Relaxed crystal structures

Ti2WReN4 (P-6m2), relaxed in r2SCAN:
{"group": "P-6m2", "cell": {"a": 2.855, "c": 11.109}, "sites": [["W", "1a", 0, 0, 0], ["Re", "1b", 0, 0, 0.5], ["Ti", "2g", 0, 0, 0.253], ["N", "2h", "1/3", "2/3", 0.1214], ["N", "2h", "1/3", "2/3", 0.3754]]}

Ti2TaWN4 (P-6m2), relaxed in r2SCAN:
{"group": "P-6m2", "cell": {"a": 2.886, "c": 11.192}, "sites": [["W", "1a", 0, 0, 0], ["Ta", "1b", 0, 0, 0.5], ["Ti", "2g", 0, 0, 0.2513], ["N", "2h", "1/3", "2/3", 0.1191], ["N", "2h", "1/3", "2/3", 0.3725]]}

TiMoN2 (Pmmn), relaxed in PBEsol:
{"group": "Pmmn", "origin": 2, "cell": {"a": 2.865, "b": 5.34, "c": 4.951}, "sites": [["Ti", "2a", 0.25, 0.25, 0.9191], ["Mo", "2b", 0.25, 0.75, 0.5873], ["N", "4e", 0.25, 0.4999, 0.2507]]}

HfTiAlN (P63mc), relaxed in PBEsol:
{"group": "P6_3mc", "cell": {"a": 3.07, "c": 13.904}, "sites": [["N", "2a", 0, 0, 0], ["Ti", "2b", "1/3", "2/3", 0.0788], ["Hf", "2b", "1/3", "2/3", 0.4051], ["Al", "2b", "1/3", "2/3", 0.7367]]}

Ti3VAl2N2 (P3m1), relaxed in PBEsol:
{"group": "P3m1", "cell": {"a": 2.933, "c": 13.407}, "sites": [["N", "1a", 0, 0, 0], ["Ti", "1b", "1/3", "2/3", 0.0851], ["Al", "1c", "2/3", "1/3", 0.2524], ["Ti", "1b", "1/3", "2/3", 0.4196], ["N", "1a", 0, 0, 0.5061], ["Ti", "1c", "2/3", "1/3", 0.5933], ["Al", "1b", "1/3", "2/3", 0.761], ["V", "1c", "2/3", "1/3", 0.9195]]}

HfTiN2 (P63/mmc), relaxed in PBEsol:
{"group": "P6_3/mmc", "cell": {"a": 3.051, "c": 10.262}, "sites": [["Ti", "2a", 0, 0, 0], ["Hf", "2d", "1/3", "2/3", 0.75], ["N", "4f", "1/3", "2/3", 0.1148]]}

Ti4AlSiN2 (Pmmn), relaxed in r2SCAN:
{"group": "Pmmn", "origin": 2, "cell": {"a": 2.966, "b": 13.237, "c": 5.129}, "sites": [["Al", "2a", 0.25, 0.25, 0.925], ["Si", "2b", 0.25, 0.75, 0.5915], ["N", "4e", 0.25, 0.501, 0.2522], ["Ti", "4e", 0.25, 0.4087, 0.5804], ["Ti", "4e", 0.25, 0.5872, 0.9139]]}

Ti4AlSiN2 (Pmma), relaxed in r2SCAN:
{"group": "Pmma", "cell": {"a": 13.178, "b": 2.971, "c": 15.468}, "sites": [["Ti", "4i", 0.0787, 0, 0.2217], ["Ti", "4i", 0.0925, 0, 0.5533], ["Ti", "4i", 0.0984, 0, 0.892], ["Ti", "4j", 0.0813, 0.5, 0.3865], ["Ti", "4j", 0.085, 0.5, 0.0577], ["Ti", "4j", 0.1001, 0.5, 0.7223], ["Al", "2e", 0.25, 0, 0.1165], ["Al", "2e", 0.25, 0, 0.4335], ["Al", "2f", 0.25, 0.5, 0.2749], ["Si", "2e", 0.25, 0, 0.7813], ["Si", "2f", 0.25, 0.5, 0.5995], ["Si", "2f", 0.25, 0.5, 0.9601], ["N", "2a", 0, 0, 0], ["N", "2d", 0, 0.5, 0.5], ["N", "4i", 0.0092, 0, 0.6671], ["N", "4j", 0.0098, 0.5, 0.8338]]}

Ti4AlSiN2 (Amm2), relaxed in r2SCAN:
{"group": "Amm2", "cell": {"a": 4.252, "b": 2.94, "c": 15.954}, "sites": [["Ti", "2a", 0, 0, 0.1095], ["Ti", "2a", 0, 0, 0.2899], ["Al", "2a", 0, 0, 0.4587], ["N", "2a", 0, 0, 0.702], ["Ti", "2b", 0.5, 0, 0.8928], ["Ti", "2b", 0.5, 0, 0.7101], ["Si", "2b", 0.5, 0, 0.5429], ["N", "2b", 0.5, 0, 0.2988]]}
